Relaxed structures from a DFT study of Cl substituting for Co at the coincidence interface of Si-terminated CoSi2(111) with Si-terminated 3C-SiC(111)

They can include metastable forms and reference structures, such as a clean host or a free molecule. Learned potentials proposed many of the starting structures, and made any amorphous part.

A periodic cell (ClCo31Si64), relaxed in r2SCAN:
96
Lattice="10.6311 0 0 0 10.6311 0 0 0 10.6311" pbc="T T T"
Si 1.314 1.346 1.33
Si 9.364 1.347 1.329
Si 1.346 4.008 1.325
Si 4.006 4.04 1.328
Si 6.671 4.039 1.331
Si 9.332 4.005 1.322
Si 4.005 6.621 1.332
Si 6.674 6.619 1.327
Si 1.349 6.653 1.321
Si 9.331 6.653 1.325
Si 1.315 9.312 1.33
Si 9.366 9.312 1.328
Si 3.834 1.52 1.503
Si 6.844 1.518 1.502
Si 3.835 9.14 1.502
Si 6.845 9.139 1.502
Co 2.699 0.014 2.636
Co 7.98 0.014 2.638
Co 5.339 2.656 2.636
Co 5.34 8.004 2.637
Co 0.023 2.675 2.657
Co 2.679 5.33 2.656
Co 8 5.33 2.656
Co 0.024 7.984 2.656
Si 1.348 1.343 3.989
Si 4.006 1.347 4.021
Si 6.67 1.348 4.023
Si 9.332 1.341 3.987
Si 1.352 4.002 3.981
Si 4.012 4.007 3.989
Si 6.668 4.005 3.988
Si 9.325 4 3.984
Si 1.352 6.657 3.985
Si 4.013 6.652 3.987
Si 6.667 6.653 3.99
Si 9.327 6.658 3.981
Si 1.35 9.317 3.986
Si 4.004 9.313 4.022
Si 6.674 9.311 4.021
Si 9.331 9.317 3.99
Co 0.024 0.014 5.312
Co 5.339 0.014 5.312
Co 2.678 2.676 5.312
Co 8.001 2.675 5.311
Co 0.024 5.329 5.312
Co 5.339 5.33 5.312
Co 2.678 7.984 5.312
Co 8.001 7.982 5.312
Si 1.348 1.342 6.634
Si 4.005 1.348 6.603
Si 6.675 1.346 6.601
Si 9.329 1.342 6.638
Si 1.352 4 6.643
Si 4.012 4.005 6.634
Si 6.666 4.006 6.636
Si 9.327 4.001 6.639
Si 1.354 6.658 6.639
Si 4.011 6.654 6.636
Si 6.667 6.652 6.635
Si 9.327 6.657 6.643
Si 1.347 9.318 6.637
Si 4.009 9.311 6.601
Si 6.673 9.311 6.603
Si 9.331 9.316 6.635
Co 2.699 0.014 7.986
Co 7.981 0.013 7.987
Co 0.024 2.675 7.967
Co 5.339 2.654 7.987
Co 2.679 5.329 7.968
Co 8 5.329 7.967
Co 0.025 7.984 7.967
Co 5.34 8.003 7.988
Si 3.834 1.519 9.121
Si 6.844 1.518 9.122
Si 3.835 9.14 9.122
Si 6.846 9.139 9.121
Si 1.314 1.347 9.295
Si 9.364 1.347 9.294
Si 1.348 4.006 9.299
Si 4.005 4.04 9.297
Si 6.674 4.038 9.292
Si 9.33 4.006 9.303
Si 4.008 6.62 9.293
Si 6.673 6.619 9.296
Si 1.347 6.654 9.302
Si 9.333 6.651 9.299
Si 1.315 9.311 9.294
Si 9.365 9.312 9.294
Co 0.024 0.014 10.627
Cl 5.34 0.014 10.628
Co 2.697 2.655 10.627
Co 7.978 2.654 10.628
Co 0.024 5.329 10.627
Co 5.339 5.329 10.627
Co 2.701 8.004 10.627
Co 7.982 8.004 10.628

A periodic cell (C52ClCo35Si124), relaxed in r2SCAN with the first 53 atoms held:
212
Lattice="11.2757 0 0 -5.6379 9.765 0 0 0 22.6216" pbc="T T T"
Co 0.56 2.131 0.224
Co 3.724 2.077 0.18
Co 7.621 2.184 0.18
Co 5.58 5.506 0.18
Co -4.067 8.218 0.224
Co 3.518 9.182 0.224
Co -1.726 5.23 0.847
Co 1.977 5.653 0.847
Co -0.24 8.648 0.847
Si 2.005 0.775 1.145
Si 9.608 1.346 1.145
Si 5.312 7.645 1.145
Si 5.624 1.184 1.162
Si 0.259 4.25 1.183
Si 3.857 4.306 1.162
Si 7.444 4.276 1.162
Si -2.081 7.419 1.183
Si 1.834 7.861 1.183
Si 0.004 0 19.827
Si 6.062 1.487 19.945
Si 0.769 2.977 19.949
Si 3.901 3.776 19.945
Si 6.963 4.503 19.945
Si -3.438 7.615 19.949
Si 2.681 8.939 19.949
Si 2.999 0.852 20.002
Si 9.044 2.169 20.002
Si -1.332 5.279 19.962
Si 1.738 5.97 19.962
Si 4.882 6.745 20.002
Si -0.395 8.283 19.962
C -0.994 3.494 20.524
C 2.13 4.197 20.493
C -3.062 5.826 20.493
C 3.115 7.154 20.524
C -2.11 8.883 20.524
C 0.944 9.508 20.493
C 9.593 0.386 20.564
C 1.181 1.268 20.564
C 4.352 2.074 20.629
C 7.309 2.729 20.629
C 5.264 4.963 20.629
C 0.004 6.51 20.604
C 6.151 8.112 20.564
Si 5.642 3.255 22.177
Si 0.004 0 22.281
Si 2.08 3.745 22.298
Si -3.429 6.095 22.298
Si 1.361 9.69 22.298
Si -1.45 3.329 22.35
Si 3.486 6.842 22.35
Si -2.024 9.36 22.35
Si 0.004 6.51 22.529
Si 0.14 2.147 2.615
Si 3.743 2.15 2.585
Si 7.523 2.175 2.59
Si 5.607 5.439 2.585
Si -3.866 8.557 2.614
Si 3.691 8.815 2.616
Si 1.844 5.376 2.986
Si -1.958 5.462 2.985
Si 0.019 8.698 2.991
Co 1.933 0.982 3.373
Co 5.647 1.122 3.429
Co 9.439 1.191 3.37
Co -0.059 4.304 3.449
Co 3.756 4.304 3.414
Co 7.434 4.337 3.429
Co 5.503 7.584 3.372
Co -1.919 7.647 3.485
Co 1.897 7.584 3.454
Si 5.623 9.761 4.127
Si 7.562 0.058 4.222
Si 1.883 3.172 4.22
Si 5.606 3.253 4.248
Si 7.41 6.527 4.233
Si 3.767 0.032 4.301
Si 9.329 3.269 4.273
Si -0.03 6.505 4.306
Si 3.747 6.477 4.279
Si 1.862 1.067 5.678
Si 5.614 1.076 5.736
Si 9.378 1.101 5.683
Si 7.483 4.329 5.735
Si 3.735 4.359 5.719
Si 1.854 7.592 5.749
Si 5.585 7.579 5.687
Si -0.018 4.34 5.756
Si -1.909 7.599 5.785
Co 5.612 9.756 6.364
Co 5.591 3.241 6.523
Co 1.877 3.255 6.515
Co 9.384 3.264 6.543
Co 7.495 6.492 6.527
Co 1.856 9.757 6.518
Co 3.717 0.019 6.629
Co -0.03 6.506 6.569
Co 3.714 6.526 6.572
Si -0.02 2.178 7.232
Si 3.737 2.185 7.199
Si 7.501 2.183 7.155
Si 5.602 5.416 7.177
Si 1.837 5.449 7.332
Si -3.814 8.627 7.253
Si -0.004 8.651 7.317
Si 3.718 8.69 7.294
Si -1.898 5.412 7.352
Si 0.014 0.013 8.443
Si 5.452 3.141 8.793
Si -1.844 3.254 8.803
Si 1.846 3.388 8.751
Si 7.488 6.404 8.811
Si -0.051 6.497 8.848
Si 3.66 6.57 8.831
Si -1.903 9.48 8.776
Si 1.81 9.753 8.796
Co 7.442 2.2 9.35
Co 5.551 5.327 9.379
Co 0.046 2.104 9.565
Co -3.929 8.532 9.622
Co -1.81 5.331 9.805
Co 1.837 5.529 9.778
Co -0.163 8.635 9.825
Co 3.66 8.812 9.773
Si 5.712 1.088 10.149
Si 3.707 4.233 10.123
Si 7.442 4.317 10.13
Si 1.796 7.679 10.212
Si 9.212 1.318 10.26
Si 0.081 4.229 10.251
Si 5.415 7.342 10.256
Si -2.046 7.462 10.271
Cl 2.735 1.19 10.609
Si 5.563 9.745 10.599
Si -1.359 5.274 12.269
Si 1.751 5.962 12.274
Si -0.36 8.299 12.267
Si 0.786 3.035 12.437
Si 6.968 4.491 12.448
Si -3.409 7.579 12.441
Si 2.696 8.951 12.4
Si 6.066 1.485 12.465
Si 9.096 2.174 12.501
Si 3.897 3.781 12.452
Si 4.861 6.774 12.495
Si 3.035 0.804 12.678
Si 0.036 0.006 12.788
C 0.003 6.509 12.926
C -0.934 3.506 13.048
C 2.15 4.244 13.041
C -3.041 5.789 13.039
C 3.083 7.207 13.027
C 0.935 9.504 13.019
C 4.347 2.035 13.111
C 7.37 2.727 13.073
C 5.236 5.001 13.064
C -2.109 8.822 13.056
C 9.543 0.454 13.187
C 1.305 1.317 13.175
C 6.152 8.011 13.178
Si 0.009 6.51 14.849
Si -0.889 3.516 14.936
Si 2.163 4.27 14.94
Si -3.019 5.766 14.938
Si 3.053 7.237 14.923
Si 0.893 9.5 14.928
Si 9.526 0.476 15.035
Si 1.303 1.301 15.045
Si 4.352 2.028 15.002
Si 7.378 2.741 14.969
Si 5.226 5.01 14.964
Si 6.12 7.998 15.033
Si -2.13 8.777 14.956
C 0.424 4.768 15.527
C -1.71 7.018 15.529
C 1.312 7.743 15.521
C 4.794 0.26 15.57
C 7.797 0.988 15.596
C -0.455 1.769 15.581
C 2.613 2.539 15.604
C 5.655 3.263 15.584
C 8.672 4.006 15.569
C 3.485 5.505 15.564
C 6.538 6.247 15.595
C 4.355 8.478 15.578
C -3.864 9.292 15.58
Si 0.424 4.768 17.431
Si -1.711 7.02 17.433
Si 1.31 7.743 17.427
Si 4.353 8.481 17.45
Si 4.769 0.256 17.47
Si 7.795 0.97 17.475
Si -0.457 1.763 17.453
Si 2.592 2.541 17.482
Si 5.649 3.26 17.465
Si 8.682 3.992 17.467
Si 3.489 5.521 17.464
Si 6.549 6.259 17.475
Si -3.873 9.29 17.453
C 0.007 0.001 17.982
C 3.03 0.801 18.092
C 6.06 1.502 18.071
C 9.08 2.217 18.091
C 0.83 3.017 18.055
C 3.92 3.779 18.071
C 6.96 4.492 18.072
C -1.3 5.269 18.062
C 1.736 6 18.06
C 4.827 6.75 18.092
C -3.432 7.546 18.053
C -0.414 8.262 18.061
C 2.622 8.971 18.053

A periodic cell (C52ClCo35Si124), relaxed in r2SCAN with the first 53 atoms held:
212
Lattice="11.2757 0 0 -5.6379 9.765 0 0 0 22.6216" pbc="T T T"
Co 0.56 2.131 0.224
Co 3.724 2.077 0.18
Co 7.621 2.184 0.18
Co 5.58 5.506 0.18
Co -4.067 8.218 0.224
Co 3.518 9.182 0.224
Co -1.726 5.23 0.847
Co 1.977 5.653 0.847
Co -0.24 8.648 0.847
Si 2.005 0.775 1.145
Si 9.608 1.346 1.145
Si 5.312 7.645 1.145
Si 5.624 1.184 1.162
Si 0.259 4.25 1.183
Si 3.857 4.306 1.162
Si 7.444 4.276 1.162
Si -2.081 7.419 1.183
Si 1.834 7.861 1.183
Si 0.004 0 19.827
Si 6.062 1.487 19.945
Si 0.769 2.977 19.949
Si 3.901 3.776 19.945
Si 6.963 4.503 19.945
Si -3.438 7.615 19.949
Si 2.681 8.939 19.949
Si 2.999 0.852 20.002
Si 9.044 2.169 20.002
Si -1.332 5.279 19.962
Si 1.738 5.97 19.962
Si 4.882 6.745 20.002
Si -0.395 8.283 19.962
C -0.994 3.494 20.524
C 2.13 4.197 20.493
C -3.062 5.826 20.493
C 3.115 7.154 20.524
C -2.11 8.883 20.524
C 0.944 9.508 20.493
C 9.593 0.386 20.564
C 1.181 1.268 20.564
C 4.352 2.074 20.629
C 7.309 2.729 20.629
C 5.264 4.963 20.629
C 0.004 6.51 20.604
C 6.151 8.112 20.564
Si 5.642 3.255 22.177
Si 0.004 0 22.281
Si 2.08 3.745 22.298
Si -3.429 6.095 22.298
Si 1.361 9.69 22.298
Si -1.45 3.329 22.35
Si 3.486 6.842 22.35
Si -2.024 9.36 22.35
Si 0.004 6.51 22.529
Si 0.14 2.141 2.62
Si 3.732 2.143 2.593
Si 7.532 2.168 2.594
Si 5.608 5.448 2.596
Si -3.87 8.561 2.619
Si 3.693 8.819 2.618
Si -1.949 5.45 2.988
Si 1.843 5.363 2.987
Si 0.019 8.685 2.991
Co 1.916 0.976 3.406
Co 5.649 1.11 3.414
Co 9.448 1.183 3.393
Co 3.757 4.299 3.419
Co 7.442 4.332 3.423
Co 1.901 7.573 3.443
Co 5.501 7.604 3.393
Co -0.053 4.293 3.462
Co -1.918 7.636 3.469
Si 7.567 0.049 4.22
Si 5.618 3.244 4.224
Si 7.407 6.527 4.228
Si 5.614 9.763 4.232
Si 3.762 0.017 4.3
Si 1.879 3.168 4.252
Si 9.335 3.263 4.292
Si -0.028 6.499 4.313
Si 3.748 6.479 4.277
Si 1.815 1.042 5.73
Si 5.625 1.059 5.713
Si 9.389 1.092 5.722
Si 7.493 4.319 5.731
Si 3.732 4.377 5.717
Si 1.846 7.597 5.748
Si 5.576 7.609 5.722
Si -0.015 4.324 5.777
Si -1.925 7.594 5.777
Co 5.59 3.232 6.506
Co 7.483 6.487 6.503
Co 1.837 9.754 6.512
Co 3.721 0.002 6.607
Co 11.226 0.003 6.561
Co -1.881 3.257 6.562
Co 1.887 3.256 6.58
Co -0.038 6.509 6.572
Co 3.704 6.526 6.561
Si 3.744 2.157 7.027
Si 7.525 2.16 7.183
Si 5.594 5.442 7.175
Si -0.019 2.153 7.349
Si 1.834 5.473 7.331
Si -3.851 8.633 7.279
Si -0.032 8.657 7.338
Si 3.713 8.701 7.334
Si -1.91 5.411 7.352
Si 5.771 3.341 8.676
Si -1.843 3.232 8.834
Si 1.731 3.421 8.781
Si 7.498 6.397 8.795
Si -0.07 6.499 8.846
Si 3.663 6.611 8.815
Si -2.01 9.436 8.784
Si 1.802 9.748 8.759
Si 5.54 9.755 8.828
Co 7.447 2.167 9.417
Co 5.544 5.374 9.409
Co -3.88 8.524 9.564
Co 0.128 2.204 9.722
Cl 3.782 2.051 9.839
Co -1.844 5.339 9.779
Co 1.845 5.504 9.791
Co -0.196 8.633 9.814
Co 3.593 8.797 9.753
Si 9.363 1.255 10.238
Si 7.456 4.343 10.183
Si 5.426 7.503 10.209
Si 1.761 7.676 10.2
Si 5.811 0.995 10.252
Si 0.021 4.337 10.276
Si 3.743 4.51 10.268
Si -2.071 7.451 10.297
Si 1.393 0.621 10.689
Si -1.347 5.264 12.306
Si 1.746 5.951 12.288
Si -0.38 8.305 12.281
Si 0.799 2.984 12.441
Si 2.713 8.949 12.354
Si 2.961 0.785 12.527
Si 6.077 1.486 12.51
Si 9.111 2.174 12.463
Si 3.909 3.808 12.506
Si 6.971 4.491 12.483
Si 4.874 6.794 12.463
Si -3.394 7.558 12.451
Si 0.075 0.012 12.554
C 0.004 6.511 12.933
C 4.324 2.026 13.048
C -0.922 3.5 13.041
C 2.143 4.235 13.045
C 3.087 7.205 13.006
C 0.944 9.492 13.018
C 9.585 0.447 13.1
C 7.385 2.724 13.077
C 5.25 5.025 13.084
C -3.027 5.774 13.057
C 6.161 8.026 13.124
C -2.115 8.815 13.056
C 1.28 1.319 13.23
Si -0.883 3.507 14.936
Si 2.159 4.26 14.946
Si 0.01 6.509 14.86
Si 3.06 7.236 14.909
Si -2.133 8.781 14.94
Si 0.902 9.492 14.922
Si 9.557 0.472 14.975
Si 1.299 1.287 15.049
Si 4.334 2.015 14.964
Si 7.388 2.736 14.97
Si 5.235 5.019 14.974
Si -3.012 5.764 14.952
Si 6.124 8.014 14.989
C 0.424 4.765 15.531
C -1.706 7.019 15.535
C 1.319 7.738 15.52
C 4.797 0.259 15.555
C 7.818 0.977 15.57
C -0.458 1.764 15.583
C 2.614 2.533 15.603
C 5.652 3.254 15.565
C 8.677 4.002 15.574
C 3.485 5.504 15.561
C 6.543 6.259 15.59
C 4.362 8.479 15.552
C -3.862 9.285 15.578
Si -0.46 1.759 17.449
Si 0.424 4.765 17.433
Si -1.709 7.02 17.434
Si 1.314 7.742 17.425
Si 4.358 8.483 17.432
Si -3.871 9.285 17.448
Si 4.771 0.257 17.458
Si 7.806 0.965 17.459
Si 2.596 2.538 17.477
Si 5.648 3.255 17.453
Si 8.684 3.99 17.468
Si 3.491 5.52 17.461
Si 6.551 6.265 17.469
C 2.628 8.969 18.049
C -5.629 9.764 17.982
C 3.032 0.799 18.091
C 6.066 1.499 18.064
C 9.08 2.215 18.095
C 0.831 3.013 18.055
C 3.922 3.777 18.071
C 6.958 4.492 18.068
C -1.299 5.267 18.066
C 1.737 5.998 18.062
C 4.828 6.752 18.088
C -3.429 7.545 18.057
C -0.411 8.263 18.06

A periodic cell (C52ClCo35Si124), relaxed in r2SCAN with the first 53 atoms held:
212
Lattice="11.2757 0 0 -5.6379 9.765 0 0 0 22.6216" pbc="T T T"
Co 0.56 2.131 0.224
Co 3.724 2.077 0.18
Co 7.621 2.184 0.18
Co 5.58 5.506 0.18
Co -4.067 8.218 0.224
Co 3.518 9.182 0.224
Co -1.726 5.23 0.847
Co 1.977 5.653 0.847
Co -0.24 8.648 0.847
Si 2.005 0.775 1.145
Si 9.608 1.346 1.145
Si 5.312 7.645 1.145
Si 5.624 1.184 1.162
Si 0.259 4.25 1.183
Si 3.857 4.306 1.162
Si 7.444 4.276 1.162
Si -2.081 7.419 1.183
Si 1.834 7.861 1.183
Si 0.004 0 19.827
Si 6.062 1.487 19.945
Si 0.769 2.977 19.949
Si 3.901 3.776 19.945
Si 6.963 4.503 19.945
Si -3.438 7.615 19.949
Si 2.681 8.939 19.949
Si 2.999 0.852 20.002
Si 9.044 2.169 20.002
Si -1.332 5.279 19.962
Si 1.738 5.97 19.962
Si 4.882 6.745 20.002
Si -0.395 8.283 19.962
C -0.994 3.494 20.524
C 2.13 4.197 20.493
C -3.062 5.826 20.493
C 3.115 7.154 20.524
C -2.11 8.883 20.524
C 0.944 9.508 20.493
C 9.593 0.386 20.564
C 1.181 1.268 20.564
C 4.352 2.074 20.629
C 7.309 2.729 20.629
C 5.264 4.963 20.629
C 0.004 6.51 20.604
C 6.151 8.112 20.564
Si 5.642 3.255 22.177
Si 0.004 0 22.281
Si 2.08 3.745 22.298
Si -3.429 6.095 22.298
Si 1.361 9.69 22.298
Si -1.45 3.329 22.35
Si 3.486 6.842 22.35
Si -2.024 9.36 22.35
Si 0.004 6.51 22.529
Si 0.122 2.167 2.62
Si 3.717 2.17 2.599
Si 7.529 2.199 2.605
Si 5.595 5.48 2.602
Si -3.886 8.582 2.61
Si 3.68 8.85 2.616
Si 1.816 5.425 2.99
Si -1.972 5.5 2.979
Si 0.013 8.761 2.985
Co 1.889 1.002 3.409
Co 5.637 1.179 3.425
Co 9.444 1.207 3.42
Co -0.086 4.342 3.437
Co 3.728 4.344 3.408
Co 7.434 4.375 3.429
Co 5.486 7.645 3.403
Co -1.921 7.685 3.446
Co 1.88 7.632 3.454
Si 7.546 0.105 4.242
Si 1.849 3.211 4.218
Si 5.594 3.306 4.228
Si 7.395 6.576 4.222
Si 11.238 0.033 4.28
Si 3.756 0.071 4.276
Si 9.318 3.297 4.298
Si 3.724 6.53 4.276
Si -0.048 6.554 4.294
Si 1.8 1.108 5.736
Si 5.591 1.141 5.724
Si -0.061 4.394 5.747
Si 3.701 4.422 5.721
Si 7.481 4.386 5.74
Si -1.932 7.641 5.739
Si 5.55 7.671 5.735
Si 9.374 1.135 5.763
Si 1.812 7.669 5.752
Co 3.701 0.025 6.546
Co 7.432 0.057 6.53
Co 1.82 3.322 6.501
Co 5.583 3.321 6.503
Co 7.465 6.573 6.496
Co -1.903 3.307 6.569
Co -0.06 6.57 6.552
Co 3.675 6.594 6.557
Co 11.225 0.039 6.703
Si 3.701 2.216 7.057
Si 7.479 2.239 7.221
Si 5.572 5.497 7.176
Si -1.933 5.472 7.317
Si 1.793 5.497 7.315
Si -3.79 8.715 7.256
Si -0.09 8.722 7.346
Si -0.011 2.28 7.361
Si 3.626 8.755 7.357
Si 3.633 0.031 8.819
Si 7.284 0.073 8.806
Si -1.859 3.322 8.839
Si 1.88 3.452 8.784
Si 5.666 3.451 8.762
Si -3.762 6.546 8.758
Si -0.099 6.579 8.817
Si 3.551 6.635 8.763
Si 10.908 0.269 8.86
Co 3.836 2.306 9.223
Co 7.464 2.256 9.445
Co 5.587 5.637 9.404
Co -1.888 5.449 9.672
Co 0.155 2.314 9.82
Co 1.814 5.593 9.788
Co 3.453 8.892 9.78
Co -0.311 8.662 9.852
Si 5.583 1.19 10.144
Si 3.77 4.394 10.144
Si 7.41 4.441 10.15
Si -0.021 4.467 10.202
Si 1.644 7.737 10.208
Si 9.327 1.38 10.297
Si 2.196 1.471 10.291
Si -2.219 7.585 10.272
Si 5.021 7.451 10.376
Cl -4.729 9.075 10.644
Si 0.785 2.916 12.331
Si -1.301 5.242 12.327
Si 1.744 5.934 12.261
Si -0.359 8.313 12.265
Si 2.707 8.932 12.331
Si 6.081 1.48 12.444
Si 3.917 3.78 12.439
Si 3.022 0.805 12.487
Si 9.119 2.18 12.489
Si 6.991 4.486 12.472
Si -3.31 7.496 12.478
Si 4.837 6.742 12.568
Si -5.565 9.702 12.744
C 0.018 6.51 12.937
C -0.892 3.476 13.035
C 2.137 4.191 12.986
C 3.061 7.189 13.037
C 0.958 9.499 13.004
C 9.599 0.42 13.095
C 1.292 1.237 13.145
C 4.35 2.026 13.062
C 7.39 2.716 13.071
C 5.256 4.986 13.086
C -2.986 5.734 13.08
C -2.091 8.822 13.056
C 6.179 7.96 13.164
Si -0.864 3.493 14.928
Si 2.159 4.237 14.901
Si 0.019 6.504 14.856
Si 3.044 7.22 14.922
Si -2.117 8.779 14.939
Si 0.906 9.489 14.908
Si 9.562 0.453 14.993
Si 1.312 1.255 15.014
Si 4.352 2.005 14.957
Si 7.393 2.726 14.963
Si 5.237 4.987 14.976
Si -2.989 5.737 14.963
Si 6.138 7.971 15.031
C 0.435 4.754 15.519
C 3.483 5.481 15.549
C -1.697 7.012 15.534
C 1.317 7.737 15.527
C 4.808 0.253 15.559
C 7.827 0.968 15.565
C -0.438 1.744 15.566
C 2.613 2.51 15.571
C 5.661 3.238 15.574
C 8.694 3.979 15.576
C 6.554 6.224 15.599
C 4.366 8.458 15.561
C -3.854 9.265 15.578
Si -0.449 1.749 17.443
Si 0.431 4.758 17.425
Si -1.703 7.015 17.434
Si 1.313 7.738 17.428
Si 4.36 8.471 17.441
Si 4.778 0.252 17.459
Si 7.812 0.958 17.459
Si 2.595 2.526 17.461
Si 5.653 3.244 17.456
Si 8.693 3.977 17.469
Si 3.489 5.506 17.454
Si 6.557 6.248 17.478
Si -3.865 9.278 17.45
C 0.836 3.006 18.049
C 2.63 8.963 18.049
C -5.625 9.755 17.98
C 3.035 0.793 18.086
C 6.072 1.492 18.064
C 9.09 2.205 18.091
C 3.922 3.765 18.064
C 6.965 4.48 18.071
C -1.293 5.261 18.062
C 1.739 5.993 18.059
C 4.83 6.739 18.086
C -3.426 7.537 18.056
C -0.409 8.259 18.063

A slab (C52ClCo35Si124, net moment 1 μB), relaxed in r2SCAN with the first 53 atoms held:
212
Lattice="11.2757 0 0 -5.6379 9.765 0 0 0 33.52" pbc="T T F"
Si 0.004 0 13.895
Si 6.061 1.487 14.012
Si 0.769 2.977 14.017
Si 3.901 3.776 14.012
Si 6.963 4.503 14.012
Si -1.332 5.278 14.03
Si 1.738 5.97 14.03
Si -3.438 7.615 14.017
Si -0.395 8.283 14.03
Si 2.681 8.939 14.017
Si 2.999 0.852 14.07
Si 9.044 2.168 14.07
Si 4.882 6.745 14.07
C 9.593 0.386 14.632
C 1.181 1.268 14.632
C -0.994 3.494 14.591
C 2.13 4.197 14.561
C -3.062 5.826 14.561
C 3.115 7.154 14.591
C 6.151 8.112 14.632
C -2.11 8.883 14.591
C 0.944 9.508 14.561
C 4.352 2.074 14.696
C 7.309 2.729 14.696
C 5.264 4.963 14.696
C 0.004 6.51 14.671
Si 5.642 3.255 16.244
Si 0.004 0 16.348
Si -1.45 3.329 16.417
Si 2.08 3.745 16.365
Si -3.429 6.095 16.365
Si 3.485 6.842 16.417
Si -2.024 9.36 16.417
Si 1.361 9.69 16.365
Si 0.004 6.51 16.596
Co 0.56 2.131 16.913
Co 3.724 2.077 16.869
Co 7.621 2.183 16.869
Co 5.58 5.505 16.869
Co -4.067 8.218 16.913
Co 3.518 9.182 16.913
Co -1.726 5.23 17.536
Co 1.977 5.653 17.536
Co -0.24 8.648 17.536
Si 2.005 0.775 17.835
Si 9.608 1.346 17.835
Si 5.312 7.645 17.835
Si 5.624 1.184 17.851
Si 0.259 4.25 17.872
Si 3.857 4.306 17.851
Si 7.444 4.276 17.851
Si -2.081 7.419 17.872
Si 1.834 7.861 17.872
Si 0 -0.001 6.504
Si 3.037 0.752 6.504
Si 6.074 1.502 6.512
Si 9.109 2.252 6.503
Si 0.878 3.01 6.504
Si 3.914 3.759 6.513
Si 6.946 4.509 6.514
Si -1.297 5.26 6.5
Si 1.74 6.007 6.501
Si 4.777 6.758 6.506
Si -3.461 7.508 6.505
Si -0.428 8.264 6.5
Si 2.599 9.009 6.505
C 9.538 0.496 7.092
C 1.301 1.254 7.091
C 4.338 2.002 7.103
C 7.377 2.755 7.103
C -0.861 3.506 7.087
C 2.179 4.26 7.102
C 5.214 5.01 7.108
C -3.026 5.757 7.104
C 0.007 6.51 7.09
C 3.041 7.258 7.092
C 6.081 8.011 7.093
C -2.161 8.764 7.091
C 0.868 9.514 7.103
Si 9.539 0.494 8.994
Si 1.3 1.259 8.994
Si 4.335 2.005 9.007
Si 7.377 2.75 9.007
Si -0.864 3.506 8.991
Si 2.174 4.265 9.006
Si 5.214 5.011 9.01
Si -3.023 5.756 9.007
Si 0.005 6.51 8.994
Si 3.04 7.258 8.994
Si 6.084 8.012 8.995
Si -2.161 8.765 8.994
Si 0.865 9.511 9.006
C 4.766 0.251 9.623
C 7.804 0.992 9.617
C -0.443 1.754 9.595
C 2.599 2.514 9.616
C 5.641 3.255 9.615
C 8.682 3.998 9.622
C 0.434 4.76 9.608
C 3.479 5.516 9.624
C 6.522 6.261 9.618
C -1.725 7.013 9.61
C 1.305 7.757 9.61
C 4.345 8.502 9.597
C -3.891 9.274 9.596
Si 4.756 0.255 11.525
Si 7.802 0.972 11.515
Si -0.453 1.754 11.487
Si 2.584 2.526 11.515
Si 5.642 3.255 11.508
Si 8.683 3.988 11.525
Si 0.426 4.761 11.507
Si 3.487 5.522 11.525
Si 6.54 6.268 11.516
Si -1.722 7.02 11.508
Si 1.308 7.75 11.508
Si 4.352 8.493 11.488
Si -3.887 9.284 11.487
C 0.004 0 12.04
C 3.019 0.794 12.146
C 6.059 1.499 12.123
C 9.085 2.214 12.145
C 0.829 3.007 12.113
C 3.913 3.772 12.123
C 6.954 4.494 12.123
C -1.302 5.266 12.13
C 1.734 6.001 12.13
C 4.822 6.758 12.146
C -3.442 7.547 12.114
C -0.42 8.263 12.131
C 2.625 8.977 12.113
Si 0.164 2.137 19.315
Si 3.753 2.137 19.291
Si 7.546 2.18 19.301
Si 5.611 5.444 19.303
Si -3.861 8.556 19.316
Si 3.704 8.829 19.314
Si 1.867 5.361 19.684
Si -1.935 5.457 19.687
Si 0.046 8.7 19.686
Co 1.944 0.961 20.085
Co 5.676 1.134 20.124
Co 9.475 1.199 20.081
Co 3.778 4.277 20.122
Co 7.44 4.342 20.139
Co 1.932 7.579 20.147
Co 5.5 7.604 20.082
Co -0.037 4.288 20.161
Co -1.903 7.653 20.17
Si 0.003 -0.001 20.914
Si 7.589 0.063 20.926
Si 7.422 6.537 20.943
Si 3.806 0.042 21.015
Si 1.9 3.156 20.956
Si 5.629 3.249 20.997
Si 9.33 3.277 20.997
Si 3.768 6.443 20.989
Si -0.006 6.504 21.007
Si 1.887 1.052 22.43
Si 9.42 1.1 22.436
Si 5.61 7.6 22.441
Si 5.655 1.095 22.46
Si 0.005 4.317 22.5
Si 3.761 4.321 22.459
Si 7.487 4.333 22.492
Si -1.885 7.616 22.506
Si 1.89 7.587 22.478
Co 0.005 0 23.213
Co 7.536 0.002 23.2
Co 0.003 6.504 23.248
Co 3.755 6.483 23.248
Co 7.499 6.522 23.221
Co 3.778 0.033 23.293
Co 1.895 3.218 23.252
Co 5.614 3.241 23.293
Co 9.384 3.257 23.251
Si -0.017 2.167 24.036
Si 7.525 2.162 24.029
Si -1.885 5.432 24.044
Si 5.642 5.432 24.044
Si -3.757 8.677 24.032
Si 0.02 8.671 24.037
Si 3.764 8.669 24.001
Si 3.758 2.169 24.083
Si 1.866 5.413 24.051
Si 9.386 3.231 25.55
Si 0.014 6.517 25.545
Si 3.752 6.526 25.532
Si 7.501 6.515 25.544
Si 1.914 9.74 25.513
Si 5.617 9.749 25.515
Si 3.771 0.013 25.569
Si 1.895 3.236 25.553
Si 5.618 3.234 25.574
Co 0.026 2.187 26.335
Co 7.464 2.152 26.315
Co -1.887 5.422 26.326
Co 5.646 5.376 26.339
Co -3.72 8.69 26.326
Co -0.008 8.717 26.327
Co 3.769 8.671 26.276
Co 1.871 5.372 26.354
Si 1.717 0.982 27.004
Si 9.383 1.09 26.965
Si 7.562 4.333 26.978
Si -0.057 4.362 26.988
Si 3.761 4.536 27.032
Si -1.853 7.552 26.985
Si 1.866 7.589 26.981
Si 5.651 7.584 26.971
Si 5.703 1.035 27.086
Cl 4.664 1.644 28.809
